Relaxed structures from a DFT study of these cases:
- an O vacancy near the interface of amorphous Al2O3 on amorphous In3GaZn2O8
- an O vacancy with added 2 H near the interface of amorphous Al2O3 on amorphous In3GaZn2O8

They can include metastable forms and reference structures, such as a clean host or a free molecule. Learned potentials proposed many of the starting structures, and made any amorphous part.

A periodic cell (Al52Ga10H2In30O157Zn20), relaxed in r2SCAN:
271
Lattice="11 0 0 0 11 0 0 0 26.1985" pbc="T T T"
O 7.534 9.481 0.229
O 0.336 10.074 0.195
In 8.235 3.527 0.394
In 2.544 3.767 0.632
O 5.544 7.163 0.614
Zn 6.954 0.247 0.828
Zn 3.588 0.366 0.77
O 9.204 5.199 1.012
Ga 5.722 5.271 1.05
In 3.471 7.472 1.098
In 9.393 9.129 1.071
O 5.957 3.198 1.151
O 1.319 7.734 1.151
O 3.84 5.238 1.408
In 0.077 6.034 1.42
Zn 0.05 2.44 1.62
O 9.182 2.261 1.707
O 3.261 9.696 1.725
O 3.276 2.067 1.893
Zn 1.326 9.731 1.953
O 1.025 4.005 2.274
O 5.846 0.136 2.424
O 9.423 7.508 2.389
O 8.833 10.559 2.538
O 0.86 0.808 2.564
Zn 8.43 5.753 2.719
In 5.305 2.142 2.809
O 6.5 5.648 2.762
O 3.944 7.29 3.165
Zn 4.104 5.213 3.41
Ga 10.301 0.118 3.502
Ga 2.33 1.58 3.461
Zn 8.869 2.769 3.526
O 0.547 6.533 3.612
O 0.209 9.456 3.601
In 4.279 9.514 3.551
O 7.15 2.021 3.92
O 9.428 4.545 4.023
Ga 10.156 7.752 4.097
In 7.255 10.748 4.144
O 3.617 0.468 4.242
O 4.697 3.566 4.211
O 6.13 8.978 4.23
In 0.635 4.463 4.34
Zn 2.295 7.157 4.261
O 10.036 1.539 4.592
In 6.35 6.926 4.574
O 2.634 5.33 4.823
O 1.777 2.613 4.88
O 8.486 7.153 4.98
O 2.894 8.79 5.155
Zn 1.102 9.499 5.372
O 8.863 10.199 5.516
In 6.352 2.936 5.631
O 6.816 5.051 5.718
O 10.775 8.119 5.871
Zn 4.362 0.6 6.026
O 6.415 0.573 6.005
In 8.932 5.049 6.066
In 3.195 3.943 6.181
O 0.08 4.872 6.343
O 5.116 7.018 6.293
In 9.142 1.068 6.458
Zn 1.222 1.582 6.489
O 4.574 2.45 6.636
O 8.184 3.005 6.744
In 8.804 8.448 6.792
O 1.167 10.662 6.848
Zn 0.338 6.619 7.077
In 3.806 8.395 7.057
Zn 5.848 5.563 7.352
O 10.657 1.891 7.526
O 4.29 10.439 7.584
O 2.164 2.858 7.695
O 9.317 6.5 7.652
O 1.668 7.852 7.843
O 7.134 8.834 7.945
In 6.417 10.834 8.047
O 4.198 4.774 8.1
Ga 0.853 9.544 8.251
O 8.372 0.603 8.401
In 4.054 2.676 8.723
In 7.857 2.782 8.862
O 6.916 4.777 8.928
O 10.113 9.239 8.909
O 5.969 1.763 8.969
In 0.416 3.071 8.976
O 4.106 8.232 9.143
Zn 8.668 5.649 9.27
O 9.564 3.921 9.697
Zn 2.307 7.595 9.765
In 6.354 8.055 9.75
O 1.742 9.839 9.847
In 3.888 10.243 9.864
O 3.244 1.247 10.076
In 5.069 5.367 10.086
In 9.279 0.073 10.198
O 6.005 10.168 10.224
O 1.822 3.707 10.353
Ga 10.128 8.057 10.413
O 10.792 1.485 10.475
O 0.597 6.983 10.594
O 8.54 7.106 10.56
Zn 1.439 0.551 10.71
O 4.699 3.385 10.754
O 8.041 1.751 10.896
Zn 6.051 1.837 10.964
O 3.285 6.37 11.001
Ga 3.04 2.744 11.514
In 1.515 5.33 11.638
O 9.864 9.503 11.636
In 9.523 2.997 11.761
O 3.738 9.53 12.01
O 5.885 5.772 12.23
Zn 7.916 6.299 12.246
O 2.093 1.331 12.377
In 4.468 7.428 12.38
Zn 5.631 10.311 12.51
O 10.927 4.359 12.601
H 5.763 4.908 12.649
O 6.263 8.468 12.591
O 5.428 1.216 12.671
O 8.117 4.382 12.666
O 2.887 4.12 12.773
O 10.016 1.524 13.377
Ga 9.956 8.849 13.379
O 8.719 7.46 13.647
In 2.469 9.446 13.634
Ga 0.843 1.384 13.678
O 0.656 8.193 13.754
O 3.324 7.522 14.057
Ga 5.838 2.056 14.226
H 5.162 3.562 14.179
Al 0.153 4.253 14.326
Al 8.022 4.179 14.382
Zn 3.502 4.335 14.478
In 7.094 8.491 14.516
O 6.408 10.441 14.617
O 1.254 10.845 14.584
O 7.599 2.493 14.663
O 0.98 2.798 14.818
O 1.341 5.429 14.809
O 9.418 9.864 14.874
O 9.593 4.589 15.141
Al 0.896 7.097 15.132
In 9.113 1.036 15.238
O 7.257 5.514 15.344
O 3.16 9.438 15.708
O 4.013 5.731 15.838
O 5.214 1.517 15.938
O 5.643 7.613 15.885
Al 3.686 7.66 15.881
O 10.324 7.232 15.953
Al 8.89 6.159 16.072
Al 6.146 0.015 16.245
O 2.968 3.504 16.316
Al 1.849 10.48 16.28
Al 5.722 5.773 16.355
Al 9.798 8.908 16.36
O 2.008 7.1 16.48
Al 1.202 2.591 16.614
Al 2.232 5.235 16.598
O 8.135 8.139 16.595
O 10.348 2.039 16.71
O 7.83 0.316 16.801
O 2.065 1.092 16.892
Al 4.482 2.809 16.981
O 0.311 9.701 16.957
O 0.578 4.27 17.123
O 5.696 4.109 17.172
O 5.543 9.79 17.349
Al 9.763 3.593 17.406
Al 6.512 8.18 17.47
O 8.844 5.161 17.561
O 8.009 2.855 17.817
O 6.559 6.336 17.945
O 3.993 7.737 17.888
Al 7.219 4.42 18.1
O 2.614 10.211 18.232
Al 7.894 1.198 18.344
Al 4.137 9.401 18.346
O 2.522 5.288 18.378
O 4.174 1.986 18.479
Al 2.514 1.08 18.745
Al 0.849 9.593 18.69
O 1.399 2.544 18.768
Al 2.714 6.955 18.853
Al 1.103 4.37 19.058
O 6.444 0.579 19.164
O 10.145 3.466 19.206
O 1.33 7.981 19.186
O 6.818 8.514 19.216
O 10.14 9.076 19.255
O 9.311 0.852 19.357
O 0.793 0.2 19.548
Al 10.852 1.84 19.535
O 0.018 5.735 19.455
Al 7.184 6.779 19.683
O 7.452 4.731 19.861
Al 9.403 5.025 19.947
Al 10.648 7.42 19.905
Al 5.052 1.529 19.988
O 8.897 6.797 20.016
O 4.531 9.373 20.136
Al 6.366 9.974 20.288
Al 9.459 10.328 20.261
O 3.316 0.874 20.436
O 3.415 6.778 20.491
O 1.832 4.289 20.861
O 5.906 6.393 20.867
O 5.883 2.831 20.967
O 7.953 10.196 21.069
O 0.421 1.901 21.264
Al 6.097 4.638 21.314
Al 4.794 7.762 21.271
O 5.549 0.362 21.394
Al 0.943 0.191 21.465
O 2.05 9.811 21.539
Al 3.772 10.464 21.5
O 9.791 4.646 21.638
Al 2.916 5.502 21.587
O 0.095 7.438 21.627
O 10.397 10.402 21.729
O 6.144 8.781 21.954
Al 1.353 3.1 22.073
O 4.33 4.583 22.185
Al 6.471 1.68 22.308
Al 1.662 8.15 22.373
Al 0.07 5.762 22.522
O 3.6 8.268 22.561
O 8.136 2.274 22.682
Al 7.52 9.569 22.662
O 7.145 4.845 22.824
O 1.859 6.3 22.756
O 2.74 2.418 22.996
Al 8.769 4.061 22.959
O 0.616 4.05 23.316
O 3.951 10.906 23.305
O 0.996 0.417 23.424
Al 10.422 9.995 23.429
Al 4.111 3.417 23.507
O 8.947 8.9 23.476
O 6.998 0.08 23.572
O 5.553 2.395 23.686
O 9.814 5.89 23.797
Al 2.627 0.869 23.877
O 0.714 8.799 23.854
O 4.959 6.418 24.078
Al 6.512 5.755 24.23
Al 4.104 7.893 24.197
Al 8.503 1.489 24.262
Al 9.213 7.379 24.428
Al 5.38 10.792 24.363
O 9.806 0.321 24.561
O 9.303 3.354 24.586
O 7.512 7.11 24.835
O 5.348 9.083 24.805
Al 0.029 3.866 24.948
O 3.973 3.401 25.289
O 2.781 8.041 25.335
Al 0.502 0.617 25.358
O 2.318 0.64 25.554
Al 5.649 2.589 25.594
O 6.558 4.6 25.572
Al 0.986 8.408 25.621
O 7.429 1.784 25.658
O 5.155 0.766 25.829
O 0.418 2.344 25.849
O 10.226 7.779 25.807
Al 6.514 8.21 25.824
O 0.979 4.965 25.958

A periodic cell (Al52Ga10H2In30O157Zn20), relaxed in r2SCAN:
271
Lattice="11 0 0 0 11 0 0 0 26.1985" pbc="T T T"
O 7.538 9.469 0.235
O 0.359 10.116 0.188
In 8.264 3.524 0.333
In 2.521 3.77 0.609
O 5.558 7.126 0.594
Zn 3.572 0.389 0.773
Zn 6.972 0.24 0.862
O 9.223 5.202 0.983
Ga 5.718 5.238 1.058
In 3.489 7.469 1.101
In 9.406 9.166 1.086
O 5.939 3.191 1.155
O 1.344 7.765 1.171
O 3.832 5.232 1.405
In 0.087 6.062 1.417
Zn 0.033 2.467 1.596
O 9.164 2.276 1.689
O 3.267 9.713 1.715
O 3.267 2.09 1.886
Zn 1.331 9.771 1.953
O 1.017 4.012 2.278
O 5.839 0.142 2.436
O 9.412 7.518 2.377
O 8.813 10.604 2.516
O 0.842 0.827 2.56
Zn 8.427 5.761 2.682
In 5.284 2.151 2.82
O 6.503 5.644 2.763
O 3.97 7.295 3.163
Ga 2.31 1.608 3.444
Zn 4.084 5.222 3.402
Ga 10.274 0.144 3.513
Zn 8.852 2.812 3.495
In 4.29 9.546 3.532
O 0.547 6.544 3.599
O 0.183 9.478 3.577
O 7.141 2.058 3.905
O 9.418 4.578 4.017
Ga 10.155 7.758 4.073
In 7.245 10.772 4.137
O 3.623 0.511 4.215
O 4.688 3.59 4.221
Zn 2.299 7.173 4.235
O 6.127 8.995 4.247
In 0.623 4.471 4.339
O 10.037 1.601 4.567
In 6.331 6.934 4.571
O 2.618 5.35 4.823
O 1.783 2.634 4.874
O 8.48 7.173 4.962
O 2.882 8.821 5.1
Zn 1.09 9.523 5.34
O 8.905 10.252 5.449
In 6.355 2.973 5.624
O 6.804 5.085 5.748
O 10.781 8.133 5.845
Zn 4.344 0.644 6.003
O 6.414 0.624 5.973
In 8.923 5.088 6.058
In 3.213 3.969 6.17
O 0.069 4.879 6.349
O 5.067 7.008 6.276
In 9.134 1.118 6.424
Zn 1.247 1.581 6.463
O 4.583 2.48 6.648
O 8.191 3.046 6.745
In 8.822 8.479 6.726
O 1.249 10.665 6.825
In 3.794 8.438 7
Zn 0.334 6.636 7.067
Zn 5.828 5.597 7.387
O 10.685 1.829 7.516
O 4.279 10.467 7.542
O 9.318 6.537 7.643
O 2.161 2.886 7.666
O 1.676 7.871 7.814
O 7.113 8.898 7.766
In 6.402 10.891 7.999
O 4.21 4.783 8.161
Ga 0.901 9.578 8.241
O 8.359 0.641 8.358
In 4.024 2.683 8.736
In 7.839 2.809 8.858
In 0.41 3.083 8.916
O 10.15 9.309 8.896
O 5.958 1.798 8.968
O 6.924 4.807 8.971
O 4.125 8.251 9.092
Zn 8.685 5.681 9.281
In 6.348 8.082 9.53
O 9.573 3.929 9.673
Zn 2.358 7.574 9.708
O 1.773 9.825 9.859
In 3.917 10.25 9.856
In 9.284 0.067 10.133
O 3.236 1.225 10.058
O 6.028 10.178 10.112
In 5.097 5.281 10.168
O 1.823 3.68 10.316
O 10.799 1.478 10.436
Ga 10.192 8.119 10.39
O 0.626 6.999 10.532
O 8.595 7.213 10.471
Zn 1.453 0.559 10.696
O 4.674 3.322 10.799
O 8.046 1.733 10.873
Zn 6.037 1.741 10.956
O 3.309 6.373 10.973
In 1.466 5.332 11.524
Ga 3.025 2.776 11.556
O 9.948 9.533 11.646
In 9.582 2.911 11.699
O 6.003 5.854 12.039
Zn 7.638 6.95 12.125
O 3.8 9.511 12.057
H 7.137 4.623 12.232
In 4.603 7.457 12.265
O 2.079 1.365 12.369
O 10.891 4.326 12.537
O 8.009 4.319 12.6
O 5.445 1.244 12.709
O 6.364 8.544 12.672
Zn 5.606 10.352 12.736
O 2.774 4.187 12.777
O 10.017 1.504 13.371
Ga 9.992 8.894 13.393
In 2.468 9.32 13.618
Ga 0.851 1.351 13.694
O 8.741 7.522 13.65
O 0.664 8.142 13.811
O 3.458 7.34 14.015
H 5.202 3.694 14.121
Zn 3.445 5.225 14.117
Ga 5.766 2.213 14.225
Al 0.18 4.221 14.254
Al 7.969 4.191 14.355
O 1.283 10.789 14.543
In 7.157 8.538 14.64
O 7.585 2.516 14.676
O 6.342 10.428 14.668
O 0.937 2.768 14.831
O 1.314 5.428 14.811
O 9.434 9.895 14.892
O 9.588 4.621 14.982
In 9.086 1.072 15.246
Al 0.819 7.068 15.218
O 7.269 5.529 15.344
O 3.133 9.353 15.656
O 5.177 1.562 15.918
O 4.021 5.717 15.908
Al 3.704 7.63 15.938
O 5.645 7.605 15.929
Al 8.947 6.011 16.022
O 10.245 7.228 16.01
Al 6.094 0.063 16.267
Al 1.843 10.438 16.256
O 2.888 3.473 16.445
Al 5.75 5.768 16.389
Al 9.761 8.939 16.399
O 2.007 7.056 16.486
Al 1.213 2.588 16.625
Al 2.248 5.161 16.626
O 10.324 2.015 16.739
O 8.083 8.339 16.659
O 7.784 0.349 16.801
O 2.017 1.045 16.891
Al 4.436 2.832 16.978
O 0.314 9.663 16.958
O 5.697 4.108 17.201
O 0.524 4.253 17.162
O 5.498 9.815 17.371
Al 9.758 3.522 17.508
O 8.837 5.082 17.521
Al 6.495 8.213 17.507
O 8 2.818 17.903
O 3.985 7.732 17.911
O 6.595 6.339 17.961
Al 7.219 4.386 18.129
O 2.606 10.177 18.219
Al 7.883 1.155 18.377
O 2.501 5.279 18.41
Al 4.131 9.393 18.397
O 4.175 1.94 18.465
Al 2.506 1.054 18.733
Al 0.847 9.569 18.696
O 1.382 2.513 18.79
Al 2.71 6.938 18.877
Al 1.094 4.346 19.08
O 6.443 0.535 19.208
O 1.323 7.956 19.2
O 10.132 3.434 19.291
O 6.798 8.507 19.253
O 10.138 9.051 19.269
O 9.312 0.811 19.377
O 0.001 5.702 19.502
O 0.796 0.167 19.567
Al 10.855 1.801 19.567
Al 7.187 6.77 19.695
O 7.463 4.715 19.885
Al 10.65 7.397 19.932
Al 5.034 1.492 19.98
Al 9.398 5.008 20.028
O 8.894 6.783 20.044
O 4.527 9.349 20.173
Al 6.366 9.951 20.337
Al 9.46 10.293 20.289
O 3.32 0.83 20.432
O 3.425 6.763 20.504
O 5.867 2.809 20.949
O 1.839 4.263 20.867
O 5.909 6.373 20.875
O 7.959 10.168 21.109
O 0.422 1.873 21.29
Al 6.08 4.62 21.314
Al 4.801 7.738 21.296
O 5.537 0.335 21.43
Al 0.943 0.165 21.484
Al 3.764 10.43 21.533
Al 2.924 5.477 21.588
O 2.046 9.788 21.559
O 9.752 4.658 21.731
O 0.106 7.41 21.652
O 10.402 10.372 21.752
O 6.156 8.751 21.978
Al 1.371 3.072 22.082
O 4.335 4.556 22.18
Al 6.425 1.671 22.285
Al 1.674 8.131 22.397
Al 0.114 5.746 22.572
O 3.614 8.274 22.575
O 8.113 2.166 22.668
Al 7.542 9.51 22.694
O 7.136 4.783 22.82
O 1.901 6.293 22.765
Al 8.699 3.894 22.918
O 2.764 2.383 22.978
O 0.667 4.045 23.313
O 3.944 10.88 23.341
O 0.995 0.4 23.445
Al 4.113 3.398 23.509
O 8.978 8.861 23.5
Al 10.448 9.974 23.457
O 7.02 0.018 23.629
O 5.556 2.37 23.685
Al 2.625 0.862 23.897
O 0.737 8.782 23.874
O 10.047 5.915 23.973
O 4.995 6.409 24.036
Al 8.391 1.312 24.248
Al 6.535 5.724 24.228
Al 4.123 7.87 24.205
Al 5.376 10.759 24.395
Al 9.274 7.362 24.485
O 9.793 0.294 24.568
O 9.268 3.406 24.551
O 7.556 7.069 24.834
O 5.372 9.049 24.813
Al 10.968 4.018 24.917
O 3.976 3.399 25.282
O 2.804 8.037 25.343
Al 0.478 0.684 25.361
O 2.298 0.731 25.576
Al 5.642 2.579 25.608
O 6.554 4.569 25.565
Al 1.012 8.431 25.645
O 7.419 1.758 25.665
O 5.145 0.756 25.838
O 0.362 2.425 25.82
Al 6.545 8.176 25.825
O 10.246 7.827 25.864
O 1.007 5.015 25.965

A periodic cell (Al52Ga10H2In30O157Zn20), relaxed in r2SCAN:
271
Lattice="11 0 0 0 11 0 0 0 26.1985" pbc="T T T"
O 7.542 9.476 0.24
O 0.357 10.127 0.188
In 8.244 3.527 0.359
In 2.525 3.797 0.591
O 5.554 7.143 0.567
Zn 3.565 0.411 0.783
Zn 6.952 0.237 0.866
O 9.248 5.209 0.943
Ga 5.72 5.259 1.035
O 5.955 3.205 1.148
In 3.496 7.495 1.095
In 9.402 9.167 1.106
O 1.353 7.781 1.164
O 3.84 5.253 1.386
In 0.104 6.083 1.429
Zn 0.027 2.543 1.587
O 9.166 2.299 1.722
O 3.27 9.732 1.719
O 3.272 2.123 1.879
Zn 1.337 9.771 1.949
O 1.02 4.079 2.268
O 5.832 0.171 2.442
O 9.424 7.531 2.407
O 0.842 0.888 2.519
O 8.817 10.608 2.54
Zn 8.449 5.77 2.646
O 6.526 5.665 2.722
In 5.296 2.172 2.816
O 3.97 7.315 3.15
Ga 2.311 1.637 3.43
Zn 4.104 5.257 3.383
Ga 10.306 0.202 3.455
Zn 8.849 2.827 3.536
In 4.297 9.559 3.546
O 0.559 6.606 3.623
O 0.198 9.531 3.579
O 7.142 2.058 3.93
O 9.429 4.605 3.991
Ga 10.146 7.803 4.128
O 6.167 8.998 4.146
O 3.573 0.508 4.22
O 4.681 3.611 4.198
In 7.256 10.783 4.172
In 0.627 4.532 4.33
Zn 2.32 7.221 4.266
In 6.395 6.97 4.532
O 10.017 1.58 4.589
O 1.76 2.673 4.844
O 2.64 5.393 4.802
O 8.501 7.223 5.018
O 2.973 8.823 5.161
Zn 1.17 9.542 5.309
In 6.326 2.964 5.635
O 8.81 10.246 5.597
O 6.791 5.087 5.661
O 10.812 8.21 5.869
Zn 4.281 0.614 6.022
O 6.318 0.593 5.969
In 8.915 5.14 6.028
In 3.196 3.98 6.112
O 0.068 4.926 6.33
O 5.219 7.133 6.293
Zn 1.252 1.619 6.449
In 9.139 1.141 6.466
O 4.519 2.479 6.605
O 8.192 3.102 6.706
O 1.351 10.706 6.777
In 8.845 8.549 6.922
Zn 0.358 6.689 7.039
In 3.892 8.419 7.127
Zn 5.864 5.644 7.306
O 10.716 1.807 7.54
O 2.122 2.984 7.637
O 9.322 6.563 7.604
O 4.278 10.467 7.61
O 1.797 7.86 7.778
In 6.375 10.929 8.031
O 4.221 4.85 8.101
O 7.209 8.961 8.205
Ga 0.959 9.576 8.152
O 8.287 0.799 8.357
In 3.963 2.722 8.699
O 10.264 9.134 8.747
In 7.767 2.94 8.811
O 5.904 1.912 8.871
In 0.368 3.136 8.901
O 6.918 4.974 8.888
Zn 8.662 5.869 9.255
O 4.174 8.251 9.276
O 9.559 4.1 9.576
Zn 2.438 7.494 9.679
O 1.708 9.91 9.811
In 3.82 10.286 9.868
O 3.135 1.301 10.034
In 5.067 5.309 10.045
In 8.977 0.175 10.268
O 1.789 3.704 10.307
O 5.852 10.576 10.319
Ga 10.438 8.277 10.428
In 7.16 8.811 10.363
O 10.614 1.593 10.496
O 0.754 6.986 10.524
Zn 1.266 0.618 10.633
O 8.825 7.316 10.583
O 4.644 3.389 10.763
Zn 5.949 1.744 10.912
O 7.902 2.068 10.852
O 3.392 6.289 11.043
O 6.233 6.716 11.087
Ga 3.01 2.752 11.513
In 1.513 5.324 11.549
In 9.464 3.232 11.562
O 10.489 9.477 11.865
Zn 7.963 6.401 12.127
In 4.63 7.656 12.086
O 3.707 9.59 12.094
O 2.032 1.346 12.311
O 10.911 4.353 12.573
O 8.031 4.537 12.588
O 6.383 8.81 12.573
O 5.308 1.404 12.748
H 9.871 0.522 12.826
O 2.749 4.108 12.825
Zn 5.48 10.527 12.794
O 10.062 1.289 13.393
Ga 10.06 8.734 13.459
In 2.401 9.21 13.623
Ga 0.987 1.306 13.739
O 8.702 7.46 13.657
O 3.599 7.309 13.938
Zn 3.445 5.29 14.044
O 0.701 7.995 13.973
Ga 5.801 2.302 14.243
H 5.336 3.824 14.193
Al 0.192 4.226 14.287
Al 8.001 4.216 14.287
O 7.675 2.504 14.586
In 7.151 8.573 14.556
O 1.303 10.734 14.571
O 6.35 10.468 14.679
O 0.83 2.709 14.851
O 1.357 5.378 14.895
O 9.434 9.835 14.9
O 9.604 4.621 15.016
In 9.056 1.015 15.342
O 7.269 5.487 15.355
Al 0.809 6.983 15.387
O 3.126 9.281 15.648
O 5.218 1.595 15.924
O 4.032 5.685 15.895
Al 3.75 7.597 15.932
O 5.662 7.587 15.894
Al 8.912 5.981 16.061
O 10.224 7.179 16.115
Al 6.076 0.065 16.283
Al 1.857 10.378 16.281
O 2.88 3.408 16.441
Al 5.76 5.739 16.384
Al 9.741 8.905 16.43
Al 2.314 5.102 16.629
O 2.058 7.006 16.572
O 8.058 8.332 16.635
Al 1.197 2.547 16.662
O 7.764 0.312 16.849
O 10.302 1.965 16.777
O 2.002 0.999 16.894
Al 4.434 2.807 17.005
O 0.31 9.618 16.968
O 5.676 4.094 17.234
O 0.51 4.206 17.181
O 5.475 9.804 17.358
Al 9.746 3.493 17.525
Al 6.483 8.201 17.485
O 8.823 5.046 17.554
O 7.979 2.783 17.907
O 6.6 6.325 17.948
O 4.03 7.699 17.916
Al 7.204 4.354 18.146
O 2.603 10.13 18.213
Al 7.864 1.132 18.42
O 2.522 5.221 18.419
Al 4.136 9.361 18.408
O 4.16 1.895 18.476
Al 2.49 1.011 18.747
Al 0.84 9.536 18.708
O 1.372 2.479 18.785
Al 2.71 6.905 18.838
Al 1.093 4.317 19.082
O 6.422 0.508 19.226
O 1.318 7.919 19.194
O 6.79 8.498 19.237
O 10.116 3.402 19.306
O 10.134 9.027 19.279
O 9.304 0.784 19.395
O 10.997 5.673 19.497
O 0.796 0.143 19.563
Al 10.845 1.774 19.576
Al 7.177 6.763 19.681
O 7.452 4.684 19.894
Al 10.645 7.367 19.929
Al 5.011 1.458 20.005
Al 9.387 4.987 20.02
O 8.886 6.761 20.024
O 4.52 9.324 20.177
Al 6.356 9.921 20.35
Al 9.453 10.265 20.304
O 3.298 0.79 20.448
O 3.414 6.747 20.489
O 1.83 4.241 20.866
O 5.901 6.353 20.857
O 5.853 2.777 20.959
O 7.95 10.152 21.117
O 0.422 1.855 21.291
Al 6.07 4.598 21.307
Al 4.795 7.712 21.291
O 5.518 0.303 21.444
Al 0.943 0.149 21.491
Al 2.915 5.463 21.573
O 2.023 9.757 21.551
Al 3.749 10.381 21.556
O 9.738 4.664 21.73
O 0.085 7.389 21.653
O 10.398 10.364 21.76
O 6.161 8.724 21.973
Al 1.361 3.059 22.09
O 4.329 4.546 22.17
Al 6.427 1.631 22.298
Al 1.656 8.116 22.394
O 8.111 2.163 22.647
Al 0.106 5.731 22.571
O 3.614 8.287 22.561
Al 7.531 9.507 22.709
O 7.124 4.78 22.812
O 1.897 6.285 22.753
Al 8.68 3.888 22.901
O 2.758 2.38 22.982
O 0.649 4.038 23.31
O 0.996 0.388 23.446
O 3.926 10.87 23.357
Al 4.115 3.39 23.501
O 8.975 8.864 23.514
Al 10.443 9.983 23.47
O 7.01 0.036 23.615
O 5.553 2.357 23.685
Al 2.617 0.865 23.907
O 0.722 8.769 23.872
O 10.056 5.894 23.998
O 4.996 6.425 24.004
Al 6.531 5.734 24.215
Al 4.13 7.888 24.195
Al 8.427 1.381 24.258
Al 5.375 10.776 24.394
O 9.243 3.378 24.536
Al 9.283 7.358 24.493
O 9.795 0.315 24.572
O 7.56 7.071 24.827
O 5.389 9.061 24.795
Al 10.937 4.061 24.914
O 3.984 3.41 25.274
O 2.81 8.062 25.333
Al 0.468 0.708 25.38
O 2.286 0.765 25.587
Al 5.643 2.583 25.605
O 6.552 4.581 25.552
Al 1.012 8.441 25.644
O 7.418 1.764 25.67
O 5.14 0.763 25.842
O 0.337 2.454 25.817
Al 6.555 8.188 25.814
O 10.245 7.833 25.876
O 1.012 5.038 25.952
